Relaxed structures from a DFT study of As on B's site at the coherent twin boundary on (111) in BN (F-43m)

They can include metastable forms and reference structures, such as a clean host or a free molecule. Learned potentials proposed many of the starting structures, and made any amorphous part.

A guest at one site (AsB191N192), relaxed in r2SCAN:
384
Lattice="7.6573 -4.4209 0 0 8.8419 0 0 0 33.382" pbc="T T T"
N 7.65 -4.417 1.529
N 3.821 -2.206 1.529
N 6.374 -2.207 1.528
N 2.544 0.004 1.529
N 5.097 0.004 1.528
N 7.65 0.004 1.528
N 1.269 2.215 1.529
N 3.821 2.215 1.528
N 6.373 2.215 1.529
N 2.545 4.426 1.528
N 5.098 4.425 1.528
N 1.268 6.636 1.529
B 5.097 -2.943 2.047
B 7.65 -2.943 2.048
B 1.268 -0.732 2.049
B 3.82 -0.732 2.048
B 6.373 -0.733 2.046
B 2.544 1.478 2.048
B 5.096 1.478 2.048
B 7.649 1.478 2.048
B 1.268 3.69 2.048
B 3.821 3.689 2.046
B 6.373 3.689 2.048
B 2.544 5.9 2.048
N 5.095 -2.941 3.607
N 7.648 -2.942 3.609
N 1.266 -0.731 3.61
N 3.817 -0.731 3.608
N 6.371 -0.733 3.604
N 2.543 1.48 3.609
N 5.094 1.478 3.607
N 7.647 1.479 3.609
N 1.267 3.691 3.607
N 3.82 3.691 3.604
N 6.372 3.689 3.609
N 2.541 5.902 3.608
B 6.371 -3.679 4.128
B 2.541 -1.467 4.129
B 5.092 -1.468 4.124
B 7.648 -1.467 4.125
B 1.266 0.742 4.129
B 3.817 0.743 4.128
B 6.37 0.738 4.124
B 2.546 2.957 4.124
B 5.094 2.952 4.125
B 7.647 2.954 4.129
B 1.265 5.165 4.128
B 3.817 5.166 4.124
N 6.367 -3.676 5.688
N 2.539 -1.466 5.693
N 5.088 -1.466 5.683
N 7.648 -1.465 5.683
N 1.265 0.744 5.692
N 3.815 0.744 5.692
N 6.368 0.733 5.68
N 2.549 2.961 5.68
N 5.092 2.951 5.683
N 7.645 2.953 5.692
N 1.263 5.166 5.692
N 3.813 5.169 5.683
B 7.642 -4.412 6.216
B 3.814 -2.202 6.209
B 6.363 -2.197 6.199
B 2.539 0.008 6.213
B 5.088 0.003 6.207
B 7.645 0.004 6.208
B 1.279 2.227 6.193
B 3.819 2.219 6.208
B 6.368 2.2 6.193
B 2.541 4.434 6.207
B 5.084 4.43 6.199
B 1.263 6.639 6.213
N 6.358 -2.186 7.747
N 1.293 2.241 7.734
N 6.363 2.181 7.734
N 5.072 4.428 7.747
N 7.633 -4.407 7.791
N 3.814 -2.202 7.776
N 2.537 0.008 7.781
N 5.082 0.001 7.772
N 7.645 0.007 7.777
N 3.817 2.217 7.777
N 2.54 4.44 7.772
N 1.262 6.641 7.781
B 0.007 1.565 8.242
B 6.306 3.632 8.242
B 5.095 -2.942 8.29
B 1.258 -0.726 8.296
B 3.812 -0.735 8.308
B 6.36 -0.719 8.301
B 2.544 1.484 8.295
B 5.081 1.461 8.297
B 7.644 1.476 8.295
B 1.276 3.711 8.297
B 3.803 3.693 8.301
B 2.543 5.908 8.308
N 0.065 1.8 9.717
N 6.131 3.465 9.717
N 5.104 -2.947 9.866
N 1.297 -0.749 9.886
N 3.812 -0.743 9.895
N 6.348 -0.694 9.888
N 5.055 1.422 9.891
N 2.542 1.486 9.884
N 7.641 1.477 9.884
N 3.775 3.692 9.888
N 1.296 3.753 9.891
N 2.55 5.912 9.895
B 3.826 -2.209 10.416
B 6.378 -2.154 10.395
B 2.555 0.012 10.432
B 5.076 -0.008 10.422
B 7.651 0.018 10.417
B 6.322 2.136 10.387
B 3.81 2.207 10.417
B 1.311 2.299 10.387
B 2.545 4.449 10.422
B 5.054 4.395 10.395
B 1.267 6.623 10.432
As 7.405 -4.275 10.529
N 3.845 -2.22 11.989
N 6.404 -2.208 11.993
N 2.576 -0.005 12.006
N 5.112 -0.007 11.995
N 1.281 2.204 11.988
N 3.833 2.203 11.989
N 6.389 2.209 11.988
N 0.008 4.42 11.989
N 2.562 4.418 11.995
N 5.114 4.4 11.993
N 1.292 6.614 12.006
N 0.115 -0.067 12.332
B 2.572 -1.485 12.522
B 5.12 -1.479 12.519
B 3.847 0.732 12.522
B 6.391 0.73 12.516
B 0.012 2.945 12.517
B 2.563 2.942 12.516
B 5.113 2.938 12.517
B 1.29 5.144 12.522
B 3.841 5.147 12.519
B 6.397 -3.694 12.567
B 1.34 0.726 12.612
B 0.04 7.318 12.612
N 6.383 -3.685 14.124
N 2.567 -1.482 14.089
N 5.117 -1.483 14.087
N 3.848 0.732 14.091
N 6.394 0.724 14.088
N 0.015 2.939 14.088
N 2.57 2.942 14.088
N 5.119 2.938 14.088
N 1.29 5.144 14.091
N 3.843 5.151 14.087
N 1.325 0.75 14.151
N 0.013 7.319 14.151
B 5.114 -2.953 14.623
B 1.298 -0.749 14.639
B 3.844 -0.743 14.61
B 6.394 -0.747 14.608
B 0.019 1.473 14.631
B 2.583 1.477 14.639
B 5.122 1.465 14.61
B 1.292 3.674 14.61
B 3.844 3.678 14.607
B 6.391 3.668 14.631
B 0.013 5.867 14.639
B 2.566 5.884 14.61
N 5.113 -2.952 16.182
N 1.294 -0.747 16.19
N 3.842 -0.744 16.175
N 6.394 -0.747 16.174
N 0.014 1.469 16.186
N 2.578 1.472 16.192
N 5.121 1.466 16.176
N 1.291 3.674 16.176
N 3.844 3.678 16.174
N 6.392 3.674 16.186
N 0.014 5.873 16.192
N 2.565 5.886 16.175
B 3.84 -2.217 16.698
B 6.392 -2.217 16.7
B 0.013 -0.008 16.703
B 2.57 -0.006 16.703
B 5.119 -0.008 16.695
B 1.293 2.205 16.703
B 3.847 2.206 16.703
B 6.394 2.198 16.703
B 0.013 4.407 16.703
B 2.566 4.413 16.695
B 5.116 4.414 16.7
B 1.29 6.619 16.703
N 3.839 -2.216 18.259
N 6.392 -2.217 18.26
N 0.012 -0.007 18.261
N 2.566 -0.007 18.262
N 5.117 -0.007 18.258
N 1.289 2.204 18.262
N 3.844 2.206 18.262
N 6.393 2.202 18.262
N 0.012 4.41 18.262
N 2.564 4.414 18.257
N 5.116 4.415 18.26
N 1.289 6.622 18.262
B 6.392 -3.69 18.779
B 2.564 -1.481 18.78
B 5.115 -1.48 18.778
B 1.288 0.73 18.78
B 3.842 0.731 18.779
B 6.392 0.729 18.779
B 0.011 2.94 18.781
B 2.565 2.941 18.779
B 5.117 2.941 18.781
B 1.288 5.149 18.779
B 3.839 5.152 18.778
B 0.012 7.361 18.78
N 6.391 -3.69 20.339
N 2.562 -1.479 20.34
N 5.114 -1.479 20.339
N 1.286 0.731 20.34
N 3.839 0.731 20.339
N 6.391 0.73 20.339
N 0.01 2.941 20.34
N 2.563 2.942 20.339
N 5.115 2.942 20.34
N 1.286 5.151 20.339
N 3.838 5.152 20.339
N 0.01 7.362 20.34
B 5.114 -2.953 20.858
B 1.285 -0.742 20.859
B 3.838 -0.742 20.858
B 6.39 -0.743 20.859
B 0.009 1.468 20.859
B 2.562 1.468 20.858
B 5.114 1.468 20.859
B 1.285 3.678 20.859
B 3.838 3.679 20.859
B 6.39 3.679 20.859
B 0.009 5.889 20.858
B 2.561 5.889 20.858
N 5.112 -2.952 22.418
N 1.284 -0.741 22.419
N 3.836 -0.741 22.418
N 6.388 -0.741 22.419
N 0.007 1.469 22.419
N 2.56 1.469 22.418
N 5.112 1.469 22.419
N 1.284 3.68 22.419
N 3.836 3.68 22.419
N 6.389 3.68 22.419
N 0.007 5.89 22.418
N 2.56 5.89 22.418
B 3.835 -2.214 22.937
B 6.388 -2.215 22.937
B 0.007 -0.004 22.938
B 2.559 -0.004 22.937
B 5.112 -0.004 22.937
B 1.283 2.206 22.937
B 3.835 2.207 22.937
B 6.388 2.206 22.937
B 0.007 4.417 22.937
B 2.559 4.417 22.937
B 5.112 4.417 22.937
B 1.283 6.627 22.937
N 3.833 -2.213 24.497
N 6.386 -2.213 24.497
N 0.005 -0.003 24.497
N 2.557 -0.003 24.497
N 5.11 -0.003 24.497
N 1.281 2.208 24.497
N 3.834 2.208 24.497
N 6.386 2.208 24.497
N 0.005 4.418 24.497
N 2.557 4.418 24.497
N 5.11 4.418 24.497
N 1.281 6.628 24.497
B 6.385 -3.687 25.02
B 2.557 -1.476 25.02
B 5.109 -1.476 25.02
B 1.28 0.734 25.02
B 3.833 0.734 25.02
B 6.385 0.734 25.02
B 0.004 2.945 25.02
B 2.557 2.945 25.02
B 5.109 2.945 25.02
B 1.28 5.155 25.02
B 3.833 5.155 25.02
B 0.004 7.366 25.02
N 6.383 -3.685 26.593
N 2.555 -1.475 26.593
N 5.107 -1.475 26.593
N 1.278 0.735 26.593
N 3.831 0.735 26.593
N 6.383 0.735 26.593
N 0.002 2.946 26.593
N 2.555 2.946 26.593
N 5.107 2.946 26.593
N 1.278 5.156 26.593
N 3.831 5.156 26.593
N 0.002 7.367 26.593
B 3.83 -2.212 27.115
B 6.383 -2.212 27.115
B 0.002 -0.001 27.115
B 2.554 -0.001 27.115
B 5.107 -0.001 27.115
B 1.278 2.209 27.115
B 3.83 2.209 27.115
B 6.383 2.209 27.115
B 0.002 4.42 27.115
B 2.554 4.42 27.115
B 5.107 4.42 27.115
B 1.278 6.63 27.115
N 3.828 -2.21 28.674
N 6.381 -2.21 28.674
N 0 0 28.674
N 2.552 0 28.674
N 5.105 0 28.674
N 1.276 2.211 28.674
N 3.828 2.211 28.674
N 6.381 2.21 28.674
N 0 4.421 28.674
N 2.552 4.421 28.674
N 5.105 4.421 28.674
N 1.276 6.631 28.674
B 5.104 -2.947 29.193
B 7.656 -2.947 29.193
B 1.275 -0.736 29.193
B 3.828 -0.736 29.193
B 6.38 -0.736 29.193
B 2.552 1.474 29.193
B 5.104 1.474 29.193
B 7.656 1.474 29.193
B 1.275 3.685 29.193
B 3.828 3.684 29.193
B 6.38 3.684 29.193
B 2.552 5.895 29.193
N 5.102 -2.946 30.753
N 7.655 -2.946 30.753
N 1.273 -0.735 30.753
N 3.826 -0.735 30.753
N 6.378 -0.735 30.753
N 2.55 1.475 30.753
N 5.102 1.475 30.753
N 7.655 1.475 30.753
N 1.274 3.686 30.753
N 3.826 3.686 30.753
N 6.378 3.686 30.753
N 2.55 5.896 30.753
B 6.378 -3.682 31.272
B 2.549 -1.472 31.272
B 5.102 -1.472 31.272
B 7.654 -1.472 31.272
B 1.273 0.739 31.272
B 3.825 0.739 31.272
B 6.378 0.739 31.272
B 2.549 2.949 31.272
B 5.102 2.949 31.272
B 7.654 2.949 31.272
B 1.273 5.16 31.272
B 3.825 5.16 31.272
N 6.376 -3.681 32.831
N 2.547 -1.471 32.832
N 5.1 -1.471 32.832
N 7.652 -1.471 32.832
N 1.271 0.74 32.832
N 3.823 0.74 32.832
N 6.376 0.74 32.832
N 2.547 2.95 32.832
N 5.1 2.95 32.832
N 7.652 2.95 32.832
N 1.271 5.161 32.832
N 3.824 5.161 32.832
B 7.652 -4.418 33.351
B 3.823 -2.207 33.351
B 6.376 -2.208 33.35
B 2.547 0.003 33.351
B 5.099 0.003 33.351
B 7.652 0.003 33.351
B 1.271 2.214 33.351
B 3.823 2.214 33.351
B 6.375 2.214 33.351
B 2.547 4.424 33.351
B 5.1 4.424 33.35
B 1.27 6.635 33.351

A guest at one site (AsB191N192), relaxed in r2SCAN:
384
Lattice="7.6573 -4.4209 0 0 8.8419 0 0 0 33.382" pbc="T T T"
N 6.37 -2.218 1.527
N 2.541 -0.006 1.528
N 5.094 -0.007 1.527
N 7.646 -0.007 1.527
N 1.265 2.204 1.528
N 3.817 2.204 1.527
N 6.37 2.204 1.527
N 2.54 4.415 1.527
N 5.094 4.414 1.527
N 7.646 4.415 1.528
N 1.264 6.626 1.527
N 3.817 6.625 1.527
B 7.646 -2.955 2.048
B 3.817 -0.744 2.047
B 6.369 -0.746 2.046
B 2.54 1.467 2.048
B 5.092 1.466 2.046
B 7.645 1.467 2.047
B 1.264 3.677 2.047
B 3.816 3.677 2.046
B 6.369 3.677 2.048
B 2.539 5.889 2.046
B 5.093 5.887 2.047
B 1.264 8.099 2.048
N 7.644 -2.956 3.609
N 3.814 -0.745 3.607
N 6.367 -0.749 3.604
N 2.538 1.465 3.609
N 5.09 1.464 3.604
N 7.642 1.466 3.607
N 1.262 3.676 3.607
N 3.813 3.676 3.604
N 6.367 3.676 3.608
N 2.535 5.888 3.604
N 5.09 5.886 3.607
N 1.262 8.098 3.609
B 5.089 -1.485 4.125
B 7.643 -1.483 4.127
B 1.261 0.728 4.131
B 3.815 0.728 4.127
B 6.365 0.722 4.121
B 2.538 2.94 4.126
B 5.088 2.937 4.124
B 7.642 2.941 4.13
B 1.259 5.15 4.125
B 6.368 5.148 4.13
B 3.808 5.152 4.121
B 2.537 7.361 4.127
N 5.086 -1.487 5.687
N 7.642 -1.484 5.689
N 1.26 0.728 5.696
N 3.814 0.727 5.688
N 6.363 0.714 5.674
N 2.537 2.94 5.688
N 5.084 2.935 5.679
N 7.641 2.937 5.691
N 1.256 5.148 5.687
N 6.364 5.148 5.691
N 3.8 5.154 5.674
N 2.536 7.361 5.689
B 6.363 -2.221 6.206
B 2.541 -0.006 6.207
B 5.088 -0.016 6.205
B 7.639 -0.013 6.206
B 1.265 2.204 6.207
B 3.812 2.201 6.209
B 6.362 2.181 6.189
B 2.529 4.414 6.205
B 5.07 4.419 6.189
B 7.638 4.41 6.227
B 1.258 6.621 6.206
B 3.808 6.622 6.206
N 6.355 2.152 7.718
N 5.041 4.427 7.718
N 6.364 -2.216 7.768
N 2.549 -0.007 7.769
N 5.084 -0.024 7.769
N 7.638 -0.012 7.776
N 1.269 2.211 7.769
N 3.807 2.198 7.777
N 2.521 4.416 7.769
N 7.641 4.412 7.807
N 1.263 6.62 7.769
N 3.809 6.621 7.776
B 6.221 3.592 8.247
B 7.65 -2.927 8.273
B 3.821 -0.755 8.302
B 6.362 -0.743 8.301
B 5.076 1.44 8.297
B 2.539 1.466 8.299
B 7.636 1.467 8.286
B 1.257 3.687 8.302
B 3.785 3.676 8.297
B 2.537 5.882 8.301
B 5.088 5.88 8.286
B 1.289 8.089 8.273
N 5.914 3.414 9.62
N 1.436 -0.798 9.842
N 0.028 1.647 9.841
N 3.845 -0.768 9.895
N 6.362 -0.728 9.892
N 5.043 1.378 9.891
N 2.537 1.465 9.892
N 7.635 1.485 9.871
N 1.259 3.715 9.895
N 3.716 3.678 9.891
N 2.55 5.875 9.892
N 5.104 5.869 9.871
B 6.363 -2.179 10.412
B 2.605 -0.005 10.424
B 5.088 -0.033 10.423
B 7.641 0.012 10.414
B 3.799 2.193 10.413
B 6.283 2.157 10.356
B 1.299 2.26 10.423
B 2.516 4.423 10.423
B 5.01 4.362 10.356
B 1.294 6.6 10.412
B 3.831 6.611 10.414
As 7.537 4.355 10.488
N 3.844 -2.212 11.987
N 6.397 -2.207 11.994
N 2.582 0.008 12.006
N 5.118 -0.001 11.997
N 1.298 2.232 12.006
N 3.836 2.215 11.989
N 6.387 2.236 11.975
N 0.006 4.435 11.987
N 2.559 4.432 11.997
N 5.13 4.413 11.975
N 1.287 6.643 11.994
N 0.102 0.058 12.305
B 2.573 -1.468 12.519
B 5.117 -1.468 12.52
B 3.853 0.745 12.522
B 6.393 0.751 12.509
B 0.016 2.962 12.519
B 2.572 2.964 12.522
B 5.119 2.955 12.507
B 1.287 5.165 12.52
B 3.847 5.16 12.509
B 6.393 -3.661 12.585
B 1.351 0.779 12.617
B 0.026 7.367 12.585
N 6.383 -3.663 14.126
N 2.571 -1.465 14.086
N 5.12 -1.465 14.086
N 3.854 0.75 14.092
N 6.399 0.748 14.082
N 0.017 2.959 14.086
N 2.577 2.963 14.092
N 5.124 2.958 14.084
N 1.291 5.166 14.086
N 3.847 5.168 14.082
N 0.019 7.359 14.126
N 1.338 0.772 14.155
B 5.114 -2.933 14.624
B 1.306 -0.725 14.633
B 3.848 -0.725 14.609
B 6.397 -0.726 14.605
B 0.026 1.493 14.633
B 2.592 1.496 14.643
B 5.127 1.485 14.607
B 1.297 3.695 14.609
B 3.849 3.697 14.607
B 6.393 3.691 14.625
B 0.017 5.895 14.624
B 2.57 5.903 14.605
N 5.116 -2.934 16.181
N 1.298 -0.728 16.185
N 3.846 -0.726 16.173
N 6.397 -0.727 16.171
N 0.018 1.488 16.185
N 2.583 1.491 16.194
N 5.125 1.485 16.174
N 1.294 3.693 16.173
N 3.848 3.696 16.174
N 6.397 3.693 16.181
N 0.017 5.897 16.181
N 2.569 5.904 16.171
B 3.843 -2.2 16.696
B 6.395 -2.198 16.698
B 0.017 0.01 16.7
B 2.574 0.012 16.702
B 5.122 0.01 16.692
B 1.298 2.223 16.702
B 3.852 2.224 16.703
B 6.398 2.217 16.698
B 0.017 4.428 16.696
B 2.57 4.431 16.692
B 5.12 4.432 16.698
B 1.294 6.638 16.698
N 3.842 -2.201 18.257
N 6.395 -2.201 18.257
N 0.015 0.009 18.258
N 2.569 0.009 18.26
N 5.12 0.009 18.255
N 1.292 2.22 18.26
N 3.848 2.221 18.261
N 6.397 2.218 18.258
N 0.015 4.427 18.257
N 2.568 4.429 18.255
N 5.12 4.43 18.258
N 1.292 6.638 18.258
B 6.395 -3.675 18.777
B 2.567 -1.466 18.778
B 5.118 -1.465 18.776
B 1.291 0.745 18.778
B 3.845 0.746 18.778
B 6.395 0.744 18.776
B 0.014 2.955 18.778
B 2.568 2.956 18.778
B 5.121 2.956 18.779
B 1.291 5.165 18.776
B 3.842 5.166 18.776
B 0.015 7.376 18.777
N 6.393 -3.677 20.337
N 2.564 -1.467 20.337
N 5.116 -1.467 20.336
N 1.288 0.744 20.337
N 3.841 0.744 20.337
N 6.393 0.743 20.336
N 0.012 2.954 20.337
N 2.565 2.955 20.337
N 5.118 2.955 20.338
N 1.288 5.164 20.336
N 3.84 5.165 20.336
N 0.012 7.375 20.337
B 5.116 -2.941 20.856
B 1.287 -0.731 20.857
B 3.84 -0.73 20.857
B 6.392 -0.731 20.856
B 0.011 1.48 20.857
B 2.564 1.48 20.857
B 5.117 1.48 20.857
B 1.287 3.69 20.857
B 3.84 3.691 20.857
B 6.393 3.691 20.857
B 0.011 5.901 20.856
B 2.563 5.901 20.856
N 5.113 -2.942 22.416
N 1.285 -0.732 22.416
N 3.837 -0.732 22.416
N 6.39 -0.732 22.416
N 0.009 1.479 22.416
N 2.561 1.479 22.416
N 5.114 1.479 22.416
N 1.285 3.689 22.416
N 3.837 3.689 22.416
N 6.39 3.689 22.416
N 0.009 5.899 22.416
N 2.561 5.899 22.416
B 3.837 -2.206 22.935
B 6.389 -2.206 22.935
B 0.008 0.005 22.936
B 2.56 0.004 22.936
B 5.113 0.004 22.936
B 1.284 2.215 22.936
B 3.837 2.215 22.936
B 6.389 2.215 22.936
B 0.008 4.425 22.935
B 2.56 4.425 22.936
B 5.113 4.426 22.936
B 1.284 6.636 22.935
N 3.834 -2.207 24.495
N 6.386 -2.207 24.495
N 0.006 0.003 24.495
N 2.558 0.003 24.495
N 5.11 0.003 24.495
N 1.282 2.214 24.495
N 3.834 2.214 24.495
N 6.387 2.214 24.495
N 0.005 4.424 24.495
N 2.558 4.424 24.495
N 5.11 4.424 24.495
N 1.282 6.634 24.495
B 6.386 -3.682 25.019
B 2.557 -1.471 25.019
B 5.109 -1.471 25.019
B 1.281 0.739 25.019
B 3.833 0.739 25.019
B 6.386 0.739 25.019
B 0.005 2.95 25.019
B 2.557 2.95 25.019
B 5.11 2.95 25.019
B 1.281 5.16 25.019
B 3.833 5.16 25.019
B 0.005 7.371 25.019
N 6.383 -3.683 26.591
N 2.554 -1.473 26.591
N 5.107 -1.473 26.591
N 1.278 0.738 26.591
N 3.83 0.738 26.591
N 6.383 0.738 26.591
N 0.002 2.948 26.591
N 2.554 2.948 26.591
N 5.107 2.948 26.591
N 1.278 5.159 26.591
N 3.83 5.159 26.591
N 0.002 7.369 26.591
B 3.83 -2.21 27.113
B 6.382 -2.21 27.113
B 0.001 0.001 27.113
B 2.554 0.001 27.113
B 5.106 0.001 27.113
B 1.277 2.211 27.113
B 3.83 2.211 27.113
B 6.382 2.211 27.113
B 0.001 4.422 27.113
B 2.554 4.422 27.113
B 5.106 4.422 27.113
B 1.277 6.632 27.113
N 6.38 -2.211 28.672
N 2.551 -0.001 28.672
N 5.103 -0.001 28.672
N 7.656 -0.001 28.672
N 1.275 2.21 28.672
N 3.827 2.21 28.672
N 6.38 2.21 28.672
N 2.551 4.42 28.672
N 5.103 4.42 28.672
N 7.656 4.42 28.672
N 1.275 6.631 28.672
N 3.827 6.63 28.672
B 7.655 -2.949 29.192
B 3.826 -0.738 29.192
B 6.379 -0.738 29.192
B 2.55 1.472 29.192
B 5.103 1.472 29.192
B 7.655 1.472 29.192
B 1.274 3.683 29.192
B 3.826 3.683 29.192
B 6.379 3.683 29.192
B 2.55 5.893 29.192
B 5.103 5.893 29.192
B 1.274 8.104 29.192
N 7.653 -2.95 30.751
N 3.824 -0.74 30.751
N 6.376 -0.74 30.751
N 2.548 1.471 30.751
N 5.1 1.471 30.751
N 7.652 1.471 30.751
N 1.271 3.681 30.751
N 3.824 3.681 30.751
N 6.376 3.681 30.751
N 2.548 5.892 30.751
N 5.1 5.892 30.751
N 1.271 8.102 30.751
B 5.099 -1.477 31.271
B 7.652 -1.477 31.271
B 1.271 0.734 31.271
B 3.823 0.734 31.271
B 6.375 0.734 31.271
B 2.547 2.944 31.271
B 5.099 2.944 31.271
B 7.652 2.944 31.271
B 1.271 5.155 31.271
B 3.823 5.154 31.271
B 6.376 5.154 31.271
B 2.547 7.365 31.271
N 5.097 -1.479 32.83
N 7.649 -1.478 32.83
N 1.268 0.732 32.831
N 3.82 0.732 32.83
N 6.373 0.732 32.83
N 2.544 2.943 32.83
N 5.097 2.943 32.83
N 7.649 2.943 32.83
N 1.268 5.153 32.83
N 3.821 5.153 32.83
N 6.373 5.153 32.83
N 2.544 7.364 32.83
B 6.372 -2.216 33.35
B 5.096 -0.005 33.35
B 7.648 -0.005 33.35
B 3.819 2.205 33.35
B 6.372 2.205 33.35
B 2.543 4.416 33.35
B 5.096 4.416 33.35
B 1.267 6.627 33.35
B 3.82 6.626 33.35
B 2.544 -0.005 33.35
B 1.267 2.205 33.35
B 7.648 4.416 33.35
